Relaxed structures: Fm-3m LaN(100) on R-3c LaAlO3(01-12)

2 cells of LaN(100) on 1 of LaAlO3(01-12), with [010] along [01-1-1]; the film is strained by +1.1% and +0.9% in the plane and −0.4% along its normal. The learned potential PET-MAD placed the film on the substrate, for up to three pairs of terminations. DFT then relaxed up to 6 Å on each side of the interface, with the rest of the substrate held and the rest of the film rigid, and the same atoms of each slab alone.

The interface (10 Al, 28 La, 18 N and 30 O atoms), relaxed in r2SCAN+rVV10:
86
Lattice="5.3394 0 0 0 5.3496 0 0 0 56" pbc="T T F"
O 5.307 0.325 6.939
La 5.307 2.429 7.211
O 1.272 3.896 8.732
O 3.967 3.921 8.722
Al 5.299 5.266 8.731
O 1.316 1.389 8.973
O 3.975 1.41 8.975
Al 2.634 2.71 9.056
La 2.624 0.03 10.671
O 5.309 5.194 10.703
La 5.296 2.684 10.796
O 2.642 2.849 10.824
O 3.899 1.262 12.544
O 1.229 1.413 12.544
Al 5.309 0 12.651
Al 2.639 2.675 12.651
O 4.049 3.937 12.757
O 1.38 4.087 12.757
La 2.644 0 14.54
O 5.314 0.15 14.54
O 2.644 2.524 14.54
La 5.314 2.675 14.54
O 1.239 3.937 16.323
O 3.909 4.087 16.323
Al 5.319 0 16.43
Al 2.649 2.675 16.43
O 1.39 1.262 16.536
O 4.06 1.413 16.536
La 2.654 0 18.319
La 5.324 2.675 18.319
O 2.654 2.825 18.319
O 5.324 5.199 18.319
O 3.919 1.262 20.103
O 1.249 1.413 20.103
Al 5.328 0.001 20.22
Al 2.66 2.678 20.185
O 4.067 3.946 20.312
O 1.397 4.095 20.328
O 2.663 2.527 22.034
La 0.001 2.673 22.062
O 5.322 0.136 22.157
La 2.67 5.337 22.197
Al 2.665 2.658 23.802
O 1.329 3.954 23.908
O 3.985 3.966 23.916
Al 5.334 0.028 24.11
O 1.338 1.415 24.099
O 4.004 1.43 24.102
La 5.335 2.743 25.647
O 5.334 5.182 25.953
La 0.046 0.05 28.24
N 5.318 2.688 28.203
La 2.687 2.651 28.471
N 2.567 0.296 28.639
N 2.692 2.708 30.858
La 2.689 0.041 30.99
La 0.016 2.77 30.987
N 5.327 5.162 31.076
La 0.007 0.046 33.626
N 2.676 0.046 33.626
N 0.007 2.721 33.626
La 2.676 2.721 33.626
N 0.007 0.046 36.261
La 2.676 0.046 36.261
La 0.007 2.721 36.261
N 2.676 2.721 36.261
La 0.007 0.046 38.897
N 2.676 0.046 38.897
N 0.007 2.721 38.897
La 2.676 2.721 38.897
N 0.007 0.046 41.532
La 2.676 0.046 41.532
La 0.007 2.721 41.532
N 2.676 2.721 41.532
La 0.007 0.046 44.168
N 2.676 0.046 44.168
N 0.007 2.721 44.168
La 2.676 2.721 44.168
La 2.679 0.045 46.747
La 0.009 2.72 46.747
N 0.004 0.05 46.829
N 2.674 2.725 46.829
N 2.68 0.038 49.165
N 0.01 2.713 49.165
La 0.008 0.045 49.252
La 2.678 2.72 49.252

The strained slab of Fm-3m LaN(100) alone (18 La and 18 N atoms), relaxed in r2SCAN+rVV10:
36
Lattice="5.3394 0 0 0 5.3496 0 0 0 34.56" pbc="T T F"
La 5.275 0.025 6.82
La 2.605 2.7 6.82
N 0.117 2.493 6.965
N 2.788 5.167 6.965
N 2.645 2.655 9.276
N 5.315 5.33 9.276
La 5.305 2.665 9.356
La 2.636 5.339 9.357
La 2.654 2.644 12.012
N 5.323 2.644 12.012
N 2.654 5.319 12.012
La 5.323 5.319 12.012
N 2.654 2.644 14.647
La 5.323 2.644 14.647
La 2.654 5.319 14.647
N 5.323 5.319 14.647
La 2.654 2.644 17.282
N 5.323 2.644 17.282
N 2.654 5.319 17.282
La 5.323 5.319 17.282
N 2.654 2.644 19.918
La 5.323 2.644 19.918
La 2.654 5.319 19.918
N 5.323 5.319 19.918
La 2.654 2.644 22.553
N 5.323 2.644 22.553
N 2.654 5.319 22.553
La 5.323 5.319 22.553
La 5.326 2.643 25.133
La 2.656 5.318 25.133
N 2.651 2.648 25.214
N 5.321 5.323 25.214
La 2.655 2.644 27.638
N 5.327 2.636 27.551
N 2.657 5.311 27.551
La 5.325 5.319 27.638
